Relaxed point defects in Ca3BPO3 (P63/mmc)

Each is one defect in a periodic cell, named by the atoms that it adds and removes. Nearby atoms may have rearranged, and its site needn't be the most stable one. Unless it was free, the lattice is the bulk crystal's, which may come from another functional.

One O vacancy (B8Ca24O23P8), relaxed in r2SCAN:
63
Lattice="-10.1043 0 0 5.0522 -8.7506 0 0 0 11.8707" pbc="T T T"
P -5.052 -8.732 0.008
P 0 -8.742 0.004
Ca -2.549 -7.258 1.229
Ca 2.549 -7.258 1.229
Ca -5.052 -2.939 1.214
Ca 0 -2.9 1.214
Ca -5.052 -8.732 2.968
Ca 0 -8.741 2.968
O -1.183 -6.514 2.968
O 1.183 -6.514 2.968
O -6.218 -6.383 2.968
O -3.886 -6.383 2.968
B 0 -5.83 2.968
B -5.052 -5.637 2.968
O 0 -4.463 2.968
Ca -2.494 -4.383 2.968
Ca 2.494 -4.383 2.968
O -6.392 -2.178 2.968
O -3.712 -2.178 2.968
O -8.764 -2.129 2.968
O -1.34 -2.129 2.968
B -7.571 -1.467 2.968
B -2.533 -1.467 2.968
O -7.56 -0.095 2.968
O -2.545 -0.095 2.968
Ca -2.549 -7.258 4.707
Ca 2.549 -7.258 4.707
Ca -5.052 -2.939 4.722
Ca 0 -2.9 4.722
P -5.052 -8.732 5.928
P 0 -8.742 5.931
P -7.59 -4.351 5.938
P -2.514 -4.351 5.938
Ca -5.052 -5.813 7.152
Ca 0 -5.816 7.156
Ca -7.576 -1.438 7.155
Ca -2.529 -1.438 7.155
Ca -5.052 -8.733 8.903
Ca 0 -8.732 8.903
O -2.528 -8.639 8.903
O 2.528 -8.639 8.903
B -2.527 -7.272 8.903
B 2.527 -7.272 8.903
O -3.711 -6.589 8.903
O -1.343 -6.59 8.903
O 1.343 -6.59 8.903
O 3.711 -6.589 8.903
Ca -7.582 -4.354 8.903
Ca -2.523 -4.354 8.903
O -5.052 -4.265 8.903
O 0 -4.264 8.903
B -5.052 -2.898 8.903
B 0 -2.897 8.903
O -6.236 -2.214 8.903
O -3.869 -2.214 8.903
O -1.183 -2.213 8.903
O 1.183 -2.213 8.903
Ca -5.052 -5.813 10.654
Ca 0 -5.816 10.65
Ca -7.576 -1.438 10.651
Ca -2.529 -1.438 10.651
P -7.59 -4.351 11.868
P -2.514 -4.351 11.868
